Relaxed structures from a DFT study of Mo on S's site in free-standing monolayer 2H-MoS2

They can include metastable forms and reference structures, such as a clean host or a free molecule. Learned potentials proposed many of the starting structures, and made any amorphous part.

A slab (Mo37S71, net moment 2 μB), relaxed in HSE06:
108
Lattice="18.902 0 0 -9.451 16.3696 0 0 0 19" pbc="T T F"
S 0 1.825 7.728
S 3.194 1.81 7.824
S 15.709 1.81 7.823
S -1.579 4.577 7.842
S 1.579 4.577 7.842
S -7.829 15.429 7.815
S 7.83 15.43 7.815
S 6.314 1.825 7.908
S 9.451 1.823 7.926
S 12.588 1.825 7.908
S 4.733 4.558 7.91
S 7.879 4.555 7.936
S 11.023 4.555 7.935
S 14.169 4.558 7.91
S -3.158 7.275 7.926
S 0 7.296 7.904
S 3.158 7.275 7.927
S 6.305 7.281 7.943
S 9.451 7.281 7.949
S 12.598 7.281 7.943
S -4.73 9.999 7.941
S -1.578 10.003 7.93
S 1.579 10.003 7.93
S 4.73 9.999 7.942
S 7.878 10.004 7.945
S 11.024 10.004 7.945
S -6.304 12.72 7.921
S -3.145 12.719 7.923
S 0 12.724 7.926
S 3.146 12.719 7.924
S 6.305 12.721 7.922
S 9.451 12.728 7.917
S -4.689 15.44 7.881
S 4.69 15.44 7.882
S -1.564 15.454 7.916
S 1.565 15.454 7.916
Mo 0 0.03 9.269
Mo -1.553 2.695 9.31
Mo 1.553 2.694 9.31
Mo 3.162 0.006 9.383
Mo 6.304 0 9.45
Mo 12.598 0 9.45
Mo 15.74 0.006 9.383
Mo 4.715 2.727 9.434
Mo 14.187 2.727 9.434
Mo -3.139 5.435 9.448
Mo 0 5.444 9.409
Mo 3.139 5.435 9.448
Mo -7.882 13.666 9.444
Mo 7.882 13.667 9.444
Mo 9.451 -0.001 9.469
Mo 7.874 2.729 9.473
Mo 11.029 2.729 9.473
Mo 6.297 5.455 9.48
Mo 9.451 5.458 9.49
Mo 12.605 5.455 9.479
Mo -4.723 8.179 9.488
Mo -1.574 8.177 9.468
Mo 1.575 8.177 9.469
Mo 4.723 8.179 9.488
Mo 7.876 8.188 9.496
Mo 11.026 8.188 9.496
Mo -6.303 10.919 9.487
Mo -3.15 10.91 9.481
Mo 0 10.908 9.478
Mo 3.151 10.91 9.482
Mo 6.303 10.919 9.488
Mo 9.451 10.925 9.487
Mo -4.725 13.642 9.457
Mo -1.575 13.639 9.47
Mo 1.575 13.639 9.471
Mo 4.726 13.642 9.457
S 3.064 1.806 10.933
S 15.838 1.806 10.933
S -1.513 4.444 10.947
S 1.513 4.443 10.947
S -7.914 15.589 10.929
S 7.914 15.59 10.93
S 6.276 1.816 11
S 9.451 1.816 11.02
S 12.626 1.817 11
S 4.704 4.527 11.002
S 7.869 4.541 11.029
S 11.033 4.541 11.029
S 14.198 4.527 11.002
S -3.135 7.243 11.015
S 0 7.24 10.994
S 3.135 7.243 11.016
S 6.295 7.269 11.037
S 9.451 7.275 11.043
S 12.608 7.269 11.037
S -4.724 10.004 11.033
S -1.574 9.993 11.024
S 1.574 9.993 11.024
S 4.724 10.004 11.033
S 7.877 10.016 11.039
S 11.025 10.016 11.039
S -3.156 12.739 11.018
S 0 12.732 11.02
S 3.156 12.739 11.018
S -6.314 12.765 11.01
S 6.314 12.766 11.01
S 9.451 12.773 11.005
S -4.744 15.478 10.975
S -1.581 15.464 11.011
S 1.582 15.464 11.012
S 4.744 15.478 10.975
Mo 0 1.671 11.272

A slab (Mo37S71, net moment 4 μB), relaxed in HSE06:
108
Lattice="18.902 0 0 -9.451 16.3696 0 0 0 19" pbc="T T F"
S 0 1.822 7.639
S 3.202 1.8 7.667
S 15.712 1.81 7.677
S -1.586 4.566 7.695
S 1.584 4.586 7.68
S -0.002 7.291 7.747
S -4.71 15.445 7.741
S 4.709 15.446 7.739
S 7.883 15.449 7.701
S -7.887 15.452 7.705
S 6.317 1.821 7.752
S 9.453 1.821 7.77
S 12.589 1.822 7.755
S 4.737 4.556 7.751
S 7.882 4.553 7.775
S 11.024 4.552 7.777
S 14.168 4.555 7.758
S -3.159 7.275 7.768
S 3.16 7.281 7.763
S 6.307 7.282 7.78
S 9.453 7.281 7.788
S 12.598 7.281 7.784
S -4.732 10.003 7.784
S -1.58 10.004 7.773
S 1.577 10.005 7.771
S 4.731 10.005 7.78
S 7.879 10.007 7.786
S 11.024 10.006 7.788
S -6.309 12.73 7.771
S -3.151 12.724 7.771
S -0.001 12.727 7.77
S 3.149 12.725 7.768
S 6.307 12.729 7.768
S 9.451 12.731 7.771
S -1.57 15.455 7.762
S 1.569 15.455 7.762
Mo -0.012 0.055 9.208
Mo 1.597 2.713 9.152
Mo 17.32 2.691 9.176
Mo 3.142 0.011 9.25
Mo 6.3 0.001 9.299
Mo 9.451 -0.001 9.313
Mo 12.601 0 9.299
Mo 15.759 0.011 9.251
Mo 4.722 2.725 9.279
Mo 7.876 2.728 9.316
Mo 11.028 2.728 9.317
Mo 14.184 2.723 9.286
Mo -0.001 5.438 9.253
Mo 3.147 5.445 9.288
Mo 15.757 5.44 9.295
Mo 6.301 5.456 9.318
Mo 9.452 5.458 9.329
Mo 12.603 5.455 9.322
Mo -4.724 8.181 9.329
Mo -1.576 8.177 9.311
Mo 1.575 8.178 9.308
Mo 4.725 8.183 9.325
Mo 7.876 8.189 9.335
Mo 11.027 8.188 9.337
Mo -6.305 10.921 9.331
Mo -3.152 10.912 9.325
Mo 0 10.909 9.319
Mo 3.151 10.912 9.322
Mo 6.304 10.921 9.328
Mo 9.451 10.923 9.332
Mo -4.73 13.644 9.309
Mo -1.577 13.64 9.316
Mo 1.575 13.64 9.314
Mo 4.728 13.643 9.306
Mo -7.886 13.664 9.304
Mo 7.883 13.663 9.302
S 3.074 1.816 10.788
S 6.281 1.818 10.847
S 12.621 1.815 10.849
S 15.824 1.807 10.798
S -1.525 4.446 10.797
S 1.529 4.451 10.79
S 4.711 4.532 10.842
S 14.192 4.53 10.849
S 0.001 7.238 10.834
S -4.749 15.479 10.83
S 4.747 15.476 10.829
S -7.916 15.56 10.803
S 7.905 15.554 10.805
S 9.451 1.816 10.863
S 7.871 4.542 10.869
S 11.031 4.541 10.872
S -3.137 7.249 10.86
S 3.14 7.251 10.855
S 6.296 7.27 10.874
S 9.451 7.275 10.882
S 12.607 7.27 10.878
S -4.725 10.005 10.876
S -1.573 9.993 10.866
S 1.574 9.993 10.864
S 4.725 10.006 10.872
S 7.875 10.013 10.88
S 11.026 10.013 10.882
S -3.156 12.738 10.864
S 0 12.732 10.864
S 3.155 12.738 10.862
S -6.312 12.76 10.863
S 6.31 12.759 10.86
S 9.45 12.762 10.863
S -1.582 15.464 10.857
S 1.582 15.463 10.857
Mo 0.074 2.077 11.361

A slab (Mo37S71, charge -1, net moment 3 μB), relaxed in r2SCAN+rVV10:
108
Lattice="19.0338 0 0 -9.5169 16.4837 0 0 0 19" pbc="T T F"
S 0 1.831 7.719
S 3.218 1.812 7.777
S 15.817 1.812 7.777
S -1.592 4.627 7.778
S 1.593 4.628 7.778
S 0 7.363 7.85
S -7.891 15.537 7.778
S -4.726 15.549 7.849
S 4.727 15.549 7.849
S 7.892 15.537 7.778
S 6.359 1.832 7.875
S 9.517 1.832 7.898
S 12.675 1.831 7.874
S 4.768 4.584 7.865
S 7.934 4.579 7.9
S 11.1 4.579 7.9
S 14.266 4.584 7.865
S -3.179 7.338 7.875
S 3.18 7.338 7.876
S 6.347 7.328 7.9
S 9.517 7.326 7.909
S 12.687 7.329 7.9
S -4.759 10.073 7.898
S -1.587 10.084 7.889
S 1.588 10.084 7.889
S 4.759 10.073 7.898
S 7.93 10.069 7.9
S 11.104 10.07 7.901
S -6.337 12.807 7.876
S -3.163 12.813 7.889
S 0 12.82 7.894
S 3.164 12.813 7.888
S 6.338 12.807 7.875
S 9.517 12.81 7.865
S -1.576 15.563 7.888
S 1.576 15.563 7.888
Mo 0.001 0.006 9.262
Mo -1.58 2.744 9.263
Mo 1.581 2.744 9.262
Mo 3.174 -0.001 9.358
Mo 15.861 -0.001 9.357
Mo 4.745 2.741 9.4
Mo 11.108 2.744 9.45
Mo 14.29 2.741 9.399
Mo -3.16 5.485 9.4
Mo 0 5.495 9.358
Mo 3.16 5.485 9.4
Mo 6.338 5.49 9.446
Mo 12.696 5.491 9.445
Mo -1.585 8.243 9.428
Mo 1.585 8.243 9.429
Mo 0 10.989 9.449
Mo 9.517 10.996 9.446
Mo -4.756 13.736 9.428
Mo -1.585 13.736 9.449
Mo 1.586 13.736 9.448
Mo 4.757 13.736 9.428
Mo -7.932 13.752 9.4
Mo 7.933 13.751 9.4
Mo -3.171 16.482 9.428
Mo 3.172 16.481 9.428
Mo 7.927 2.744 9.45
Mo 9.517 5.492 9.461
Mo -4.754 8.239 9.45
Mo 4.754 8.239 9.451
Mo 7.929 8.242 9.461
Mo 11.105 8.242 9.461
Mo -6.344 10.994 9.451
Mo -3.17 10.989 9.451
Mo 3.171 10.99 9.451
Mo 6.345 10.994 9.45
Mo 0.001 16.482 9.45
S 3.056 1.825 10.903
S 15.977 1.825 10.903
S -1.523 4.481 10.904
S 1.523 4.48 10.903
S -7.983 15.672 10.903
S 7.985 15.671 10.903
S 6.311 1.829 10.983
S 9.518 1.829 11.007
S 12.724 1.829 10.983
S 4.726 4.56 10.971
S 7.92 4.573 11.008
S 11.114 4.573 11.008
S 14.308 4.559 10.97
S -3.153 7.297 10.983
S 0 7.293 10.959
S 3.154 7.297 10.983
S 6.335 7.319 11.009
S 9.517 7.325 11.017
S 12.7 7.319 11.009
S -4.756 10.074 11.007
S -1.584 10.063 11
S 1.585 10.064 11
S 4.757 10.074 11.007
S 7.932 10.085 11.009
S 11.102 10.085 11.009
S -3.179 12.826 11
S 0.001 12.82 11.006
S 3.18 12.827 11
S -6.36 12.851 10.983
S 6.36 12.851 10.983
S 9.517 12.858 10.971
S -4.786 15.584 10.959
S -1.595 15.571 11
S 1.596 15.571 10.999
S 4.787 15.584 10.958
Mo 0.001 1.83 11.281

A slab (Mo37S71, charge -2, net moment 2 μB), relaxed in r2SCAN+rVV10:
108
Lattice="19.0338 0 0 -9.5169 16.4837 0 0 0 19" pbc="T T F"
S 0.001 1.832 7.723
S 3.217 1.815 7.783
S 15.818 1.814 7.781
S -1.589 4.626 7.783
S 1.592 4.626 7.784
S -7.89 15.54 7.783
S 7.892 15.539 7.783
S 6.357 1.833 7.883
S 9.518 1.833 7.907
S 12.678 1.833 7.883
S 4.767 4.582 7.875
S 7.936 4.58 7.908
S 11.1 4.58 7.908
S 14.269 4.582 7.873
S -3.179 7.337 7.882
S 3.182 7.336 7.882
S 6.348 7.328 7.909
S 9.518 7.325 7.917
S 12.688 7.328 7.909
S 0.001 7.361 7.857
S -4.759 10.071 7.906
S -1.586 10.083 7.896
S 1.588 10.083 7.896
S 4.76 10.071 7.906
S 7.932 10.071 7.909
S 11.104 10.072 7.909
S -6.337 12.809 7.882
S -3.165 12.815 7.896
S 0.001 12.819 7.902
S 3.167 12.814 7.896
S 6.339 12.809 7.882
S 9.518 12.811 7.871
S -4.727 15.55 7.856
S 4.728 15.549 7.856
S -1.575 15.565 7.896
S 1.576 15.565 7.896
Mo 0 0.008 9.264
Mo -1.58 2.742 9.266
Mo 1.58 2.742 9.268
Mo 3.174 0.004 9.362
Mo 6.343 -0.001 9.433
Mo 12.692 -0.002 9.433
Mo 15.861 0.003 9.362
Mo 4.741 2.738 9.406
Mo 14.295 2.738 9.405
Mo -3.155 5.483 9.405
Mo 0.002 5.494 9.363
Mo 3.157 5.483 9.406
Mo -1.586 8.24 9.433
Mo 1.588 8.24 9.434
Mo -4.759 13.738 9.433
Mo 4.76 13.738 9.433
Mo -7.933 13.754 9.405
Mo 7.934 13.753 9.404
Mo 9.518 0.001 9.455
Mo 7.926 2.746 9.456
Mo 11.11 2.745 9.456
Mo 6.339 5.49 9.451
Mo 9.518 5.493 9.467
Mo 12.697 5.489 9.451
Mo -4.752 8.237 9.455
Mo 4.755 8.237 9.456
Mo 7.93 8.243 9.467
Mo 11.106 8.243 9.467
Mo -6.343 10.996 9.455
Mo -3.171 10.99 9.455
Mo 0.001 10.988 9.453
Mo 3.173 10.99 9.455
Mo 6.345 10.995 9.456
Mo 9.518 11.001 9.451
Mo -1.586 13.736 9.453
Mo 1.587 13.736 9.453
S 3.056 1.826 10.91
S 15.98 1.826 10.909
S -1.52 4.479 10.907
S 1.522 4.48 10.909
S -7.984 15.675 10.905
S 7.985 15.675 10.905
S 6.309 1.83 10.987
S 9.518 1.83 11.009
S 12.727 1.83 10.986
S 4.725 4.558 10.974
S 7.922 4.574 11.012
S 11.115 4.574 11.012
S 14.311 4.557 10.973
S -3.153 7.295 10.987
S 0.001 7.292 10.962
S 3.155 7.295 10.988
S 6.335 7.319 11.011
S 9.518 7.326 11.02
S 12.701 7.319 11.011
S -4.756 10.072 11.009
S -1.583 10.063 11.002
S 1.585 10.063 11.002
S 4.758 10.072 11.009
S 7.934 10.088 11.011
S 11.102 10.088 11.011
S -3.181 12.828 11.001
S 0.001 12.819 11.007
S 3.183 12.828 11.001
S -6.36 12.853 10.986
S 6.362 12.853 10.986
S 9.518 12.861 10.974
S -4.787 15.584 10.962
S -1.594 15.572 11.002
S 1.596 15.573 11.002
S 4.789 15.584 10.962
Mo -0.002 1.825 11.277

A slab (Mo37S71, charge -2, net moment 2 μB), relaxed in r2SCAN+rVV10:
108
Lattice="19.0338 0 0 -9.5169 16.4837 0 0 0 19" pbc="T T F"
S 0.008 1.826 7.723
S 3.223 1.807 7.783
S 15.826 1.808 7.784
S -1.584 4.621 7.783
S 1.6 4.621 7.781
S -7.884 15.535 7.784
S 7.901 15.534 7.781
S 6.365 1.829 7.882
S 9.523 1.829 7.905
S 12.684 1.827 7.881
S 4.772 4.578 7.873
S 7.941 4.574 7.907
S 11.109 4.575 7.907
S 14.275 4.579 7.871
S -3.172 7.332 7.881
S 3.187 7.33 7.881
S 6.356 7.324 7.906
S 9.524 7.321 7.915
S 12.695 7.322 7.907
S 0.006 7.356 7.855
S -4.754 10.069 7.905
S -1.581 10.077 7.895
S 1.596 10.079 7.894
S 4.767 10.068 7.904
S 7.938 10.064 7.906
S 11.112 10.066 7.907
S -6.332 12.804 7.882
S -3.158 12.81 7.896
S 0.006 12.817 7.901
S 3.172 12.808 7.894
S 6.347 12.805 7.881
S 9.524 12.808 7.873
S -4.722 15.546 7.858
S 4.735 15.547 7.855
S -1.57 15.56 7.896
S 1.585 15.561 7.895
Mo 0.006 0.003 9.266
Mo -1.57 2.737 9.266
Mo 1.587 2.74 9.266
Mo 4.748 2.734 9.406
Mo 14.299 2.737 9.404
Mo -3.152 5.478 9.404
Mo 0.011 5.488 9.361
Mo 3.163 5.478 9.404
Mo 6.344 5.487 9.45
Mo 12.707 5.484 9.449
Mo -1.578 8.235 9.432
Mo 1.591 8.236 9.431
Mo 9.523 10.993 9.45
Mo -4.753 13.732 9.434
Mo 4.766 13.735 9.432
Mo -7.925 13.751 9.406
Mo 7.94 13.752 9.404
Mo -6.339 16.48 9.363
Mo -3.167 16.481 9.434
Mo 3.182 16.479 9.432
Mo 6.355 16.477 9.362
Mo 7.931 2.741 9.455
Mo 11.116 2.739 9.454
Mo 9.525 5.488 9.465
Mo -4.745 8.234 9.454
Mo 4.762 8.233 9.453
Mo 7.937 8.238 9.464
Mo 11.112 8.238 9.465
Mo -6.339 10.991 9.455
Mo -3.164 10.985 9.454
Mo 0.008 10.984 9.452
Mo 3.18 10.984 9.453
Mo 6.354 10.99 9.454
Mo -1.58 13.732 9.453
Mo 1.594 13.732 9.452
Mo 0.007 16.478 9.455
S 3.059 1.82 10.908
S 15.989 1.82 10.906
S -1.513 4.473 10.906
S 1.53 4.475 10.908
S -7.978 15.67 10.908
S 7.992 15.668 10.908
S 6.317 1.827 10.987
S 9.523 1.826 11.008
S 12.733 1.825 10.985
S 4.731 4.555 10.973
S 7.926 4.569 11.01
S 11.124 4.569 11.009
S 14.317 4.554 10.974
S -3.145 7.291 10.985
S 0.007 7.287 10.961
S 3.161 7.291 10.984
S 6.343 7.315 11.01
S 9.524 7.322 11.018
S 12.708 7.312 11.009
S -4.751 10.07 11.008
S -1.577 10.056 11
S 1.594 10.058 11
S 4.765 10.069 11.007
S 7.939 10.08 11.01
S 11.109 10.081 11.01
S -6.355 12.846 10.987
S -3.173 12.823 11.001
S 0.007 12.816 11.006
S 3.189 12.821 11
S 6.369 12.848 10.984
S 9.523 12.856 10.973
S -4.781 15.581 10.962
S -1.589 15.567 11.002
S 1.605 15.568 11
S 4.795 15.581 10.961
Mo 0.005 1.828 11.277

A slab (Mo37S71, charge -2, net moment 4 μB), relaxed in r2SCAN+rVV10:
108
Lattice="19.0338 0 0 -9.5169 16.4837 0 0 0 19" pbc="T T F"
S -0.001 1.83 7.723
S 3.216 1.814 7.784
S 15.816 1.814 7.782
S -1.589 4.628 7.785
S 1.591 4.626 7.785
S -7.888 15.539 7.784
S 7.891 15.538 7.783
S 6.357 1.833 7.884
S 9.516 1.833 7.907
S 12.677 1.832 7.883
S 4.766 4.582 7.877
S 7.936 4.58 7.909
S 11.099 4.58 7.909
S 14.267 4.581 7.875
S -3.18 7.336 7.883
S 3.181 7.335 7.884
S 6.348 7.329 7.91
S 9.517 7.326 7.918
S 12.687 7.328 7.91
S 0 7.362 7.859
S -4.759 10.071 7.908
S -1.587 10.082 7.897
S 1.588 10.083 7.897
S 4.759 10.07 7.907
S 7.932 10.071 7.91
S 11.103 10.072 7.91
S -6.337 12.808 7.883
S -3.165 12.815 7.897
S 0 12.819 7.903
S 3.166 12.814 7.897
S 6.338 12.809 7.883
S 9.517 12.811 7.873
S -4.727 15.549 7.857
S 4.727 15.549 7.857
S -1.575 15.564 7.897
S 1.576 15.565 7.897
Mo 0 0.004 9.263
Mo -1.581 2.742 9.266
Mo 1.58 2.742 9.268
Mo 3.176 0.006 9.364
Mo 6.343 -0.001 9.434
Mo 12.691 -0.001 9.434
Mo 15.862 0.004 9.363
Mo 4.74 2.736 9.407
Mo 14.292 2.737 9.406
Mo -3.157 5.483 9.407
Mo 0.003 5.495 9.365
Mo 3.154 5.482 9.408
Mo -1.585 8.24 9.435
Mo 1.586 8.24 9.435
Mo -4.758 13.737 9.435
Mo 4.759 13.738 9.434
Mo -7.932 13.752 9.407
Mo 7.932 13.752 9.406
Mo 9.518 0.001 9.456
Mo 7.925 2.745 9.457
Mo 11.109 2.744 9.457
Mo 6.339 5.491 9.452
Mo 9.517 5.493 9.468
Mo 12.697 5.489 9.452
Mo -4.753 8.237 9.457
Mo 4.754 8.237 9.457
Mo 7.93 8.243 9.468
Mo 11.105 8.243 9.468
Mo -6.344 10.995 9.457
Mo -3.17 10.99 9.457
Mo 0 10.988 9.454
Mo 3.173 10.991 9.457
Mo 6.344 10.995 9.457
Mo 9.517 11.002 9.452
Mo -1.586 13.735 9.454
Mo 1.586 13.735 9.454
S 3.052 1.826 10.911
S 15.982 1.826 10.91
S -1.521 4.479 10.907
S 1.521 4.478 10.909
S -7.983 15.677 10.907
S 7.986 15.676 10.907
S 6.309 1.83 10.989
S 9.516 1.829 11.01
S 12.725 1.829 10.988
S 4.724 4.557 10.975
S 7.921 4.574 11.013
S 11.114 4.574 11.013
S 14.31 4.556 10.974
S -3.154 7.296 10.988
S 0 7.292 10.964
S 3.154 7.296 10.989
S 6.335 7.319 11.013
S 9.517 7.326 11.022
S 12.701 7.318 11.012
S -4.757 10.072 11.011
S -1.583 10.062 11.003
S 1.585 10.064 11.003
S 4.757 10.072 11.011
S 7.933 10.087 11.012
S 11.101 10.088 11.012
S -3.181 12.828 11.003
S 0 12.819 11.008
S 3.182 12.828 11.003
S -6.36 12.852 10.988
S 6.361 12.852 10.987
S 9.517 12.861 10.976
S -4.787 15.583 10.963
S -1.594 15.572 11.003
S 1.596 15.572 11.002
S 4.788 15.584 10.963
Mo -0.007 1.817 11.277

A slab (Mo37S71, charge -2, net moment 2 μB), relaxed in r2SCAN+rVV10:
108
Lattice="19.0338 0 0 -9.5169 16.4837 0 0 0 19" pbc="T T F"
S 0 1.831 7.723
S 3.217 1.811 7.783
S 15.818 1.812 7.785
S -1.591 4.626 7.785
S 1.593 4.626 7.782
S -7.891 15.539 7.785
S 7.893 15.538 7.783
S 6.358 1.833 7.883
S 9.515 1.833 7.908
S 12.677 1.831 7.884
S 4.765 4.583 7.875
S 7.934 4.579 7.91
S 11.101 4.58 7.91
S 14.267 4.583 7.873
S -3.179 7.337 7.884
S 3.18 7.335 7.884
S 6.348 7.329 7.909
S 9.516 7.326 7.919
S 12.688 7.326 7.91
S -0.001 7.361 7.858
S -4.761 10.073 7.908
S -1.588 10.081 7.898
S 1.589 10.083 7.897
S 4.76 10.072 7.908
S 7.931 10.069 7.909
S 11.104 10.07 7.91
S -6.339 12.807 7.884
S -3.165 12.815 7.897
S -0.001 12.82 7.903
S 3.165 12.813 7.897
S 6.34 12.81 7.884
S 9.516 12.812 7.875
S -4.728 15.549 7.859
S -1.577 15.564 7.897
S 1.578 15.565 7.897
S 4.728 15.55 7.857
Mo -0.001 0.008 9.267
Mo -1.578 2.742 9.266
Mo 1.58 2.744 9.266
Mo 3.172 0.001 9.364
Mo 6.343 0 9.435
Mo 12.692 -0.001 9.434
Mo 4.74 2.737 9.407
Mo 14.292 2.741 9.406
Mo -3.159 5.483 9.407
Mo 0.004 5.492 9.363
Mo 3.155 5.482 9.406
Mo -1.586 8.239 9.435
Mo 1.584 8.24 9.434
Mo -4.761 13.736 9.435
Mo 4.759 13.739 9.434
Mo -7.932 13.755 9.407
Mo 7.933 13.756 9.407
Mo 6.348 16.482 9.363
Mo 9.517 -0.001 9.457
Mo 7.924 2.745 9.457
Mo 11.109 2.743 9.457
Mo 6.337 5.491 9.452
Mo 9.517 5.492 9.468
Mo 12.699 5.488 9.452
Mo -4.752 8.238 9.457
Mo 4.754 8.237 9.457
Mo 7.929 8.242 9.468
Mo 11.105 8.242 9.468
Mo -6.346 10.995 9.457
Mo -3.171 10.989 9.457
Mo 0 10.988 9.455
Mo 3.173 10.988 9.457
Mo 6.346 10.995 9.457
Mo 9.516 10.998 9.453
Mo -1.587 13.736 9.455
Mo 1.586 13.736 9.454
S 3.053 1.825 10.909
S 15.982 1.825 10.907
S -1.52 4.477 10.907
S 1.522 4.478 10.909
S -7.984 15.675 10.908
S 7.986 15.673 10.909
S 6.309 1.831 10.988
S 9.515 1.83 11.01
S 12.726 1.829 10.987
S 4.723 4.558 10.974
S 7.919 4.573 11.012
S 11.116 4.573 11.012
S 14.31 4.558 10.976
S -3.153 7.295 10.988
S -0.001 7.291 10.963
S 3.153 7.294 10.987
S 6.335 7.319 11.013
S 9.516 7.326 11.021
S 12.701 7.316 11.012
S -4.758 10.074 11.011
S -1.584 10.061 11.003
S 1.586 10.063 11.003
S 4.757 10.073 11.01
S 7.932 10.084 11.013
S 11.102 10.086 11.013
S -3.18 12.828 11.003
S -0.001 12.82 11.008
S 3.182 12.826 11.003
S -6.362 12.851 10.989
S 6.362 12.853 10.987
S 9.516 12.861 10.975
S -4.789 15.585 10.963
S -1.596 15.571 11.003
S 1.597 15.572 11.003
S 4.788 15.585 10.963
Mo 0 1.833 11.277

A slab (Mo37S71, charge -2, net moment 2 μB), relaxed in HSE06:
108
Lattice="18.902 0 0 -9.451 16.3696 0 0 0 19" pbc="T T F"
S 0 1.819 7.715
S 3.194 1.801 7.763
S 15.709 1.802 7.764
S -1.58 4.593 7.765
S 1.581 4.593 7.764
S 14.17 4.55 7.849
S 0 7.306 7.835
S 9.451 12.722 7.848
S -7.838 15.432 7.765
S -4.698 15.443 7.833
S 4.698 15.443 7.833
S 7.839 15.432 7.765
S 6.312 1.82 7.857
S 9.451 1.82 7.878
S 12.591 1.82 7.858
S 4.732 4.55 7.85
S 7.881 4.548 7.88
S 11.023 4.549 7.88
S -3.158 7.285 7.856
S 3.159 7.285 7.856
S 6.303 7.278 7.88
S 9.451 7.274 7.888
S 12.601 7.276 7.881
S -4.726 10.001 7.878
S -1.575 10.012 7.869
S 1.577 10.013 7.869
S 4.726 10.001 7.878
S 7.877 10.001 7.88
S 11.026 10.002 7.881
S -6.294 12.721 7.856
S -3.144 12.727 7.869
S 0 12.73 7.874
S 3.145 12.726 7.869
S 6.296 12.722 7.857
S -1.565 15.457 7.868
S 1.566 15.458 7.869
Mo 0 0.004 9.242
Mo -1.573 2.725 9.244
Mo 1.575 2.727 9.244
Mo 3.152 0.004 9.334
Mo 15.752 0.002 9.334
Mo 0.002 5.455 9.335
Mo 6.3 -0.001 9.399
Mo 9.451 0 9.419
Mo 4.71 2.719 9.374
Mo 7.871 2.727 9.42
Mo 11.031 2.727 9.42
Mo 14.193 2.722 9.375
Mo -3.137 5.448 9.375
Mo 3.136 5.447 9.375
Mo 6.296 5.452 9.416
Mo 9.452 5.454 9.429
Mo 12.608 5.451 9.416
Mo -4.72 8.181 9.42
Mo -1.576 8.183 9.4
Mo 1.576 8.183 9.4
Mo 4.722 8.18 9.419
Mo 7.875 8.186 9.429
Mo 11.028 8.185 9.43
Mo -6.3 10.919 9.419
Mo -3.149 10.913 9.419
Mo 0.001 10.912 9.417
Mo 3.15 10.913 9.419
Mo 6.301 10.918 9.42
Mo 9.451 10.923 9.415
Mo -4.727 13.642 9.399
Mo -1.575 13.642 9.417
Mo 1.576 13.641 9.417
Mo 4.726 13.643 9.399
Mo -7.878 13.655 9.374
Mo 7.88 13.655 9.374
Mo 3.153 16.367 9.399
S 3.046 1.813 10.873
S 6.268 1.818 10.944
S 12.635 1.817 10.943
S 15.857 1.814 10.873
S -1.516 4.458 10.871
S 1.518 4.458 10.872
S 4.695 4.528 10.932
S 14.207 4.528 10.933
S -3.134 7.248 10.945
S 0 7.243 10.921
S 3.135 7.248 10.945
S -6.315 12.76 10.944
S 6.316 12.761 10.943
S 9.451 12.766 10.934
S -4.753 15.474 10.921
S 4.753 15.475 10.921
S -7.923 15.556 10.869
S 7.925 15.555 10.87
S 9.45 1.817 10.964
S 7.867 4.542 10.967
S 11.036 4.543 10.967
S 6.292 7.269 10.967
S 9.451 7.274 10.974
S 12.612 7.268 10.966
S -4.724 10.002 10.964
S -1.572 9.993 10.958
S 1.574 9.994 10.958
S 4.724 10.002 10.964
S 7.878 10.015 10.966
S 11.025 10.017 10.966
S -3.159 12.739 10.957
S 0 12.73 10.962
S 3.16 12.738 10.957
S -1.582 15.464 10.958
S 1.584 15.465 10.958
Mo 0.001 1.814 11.285
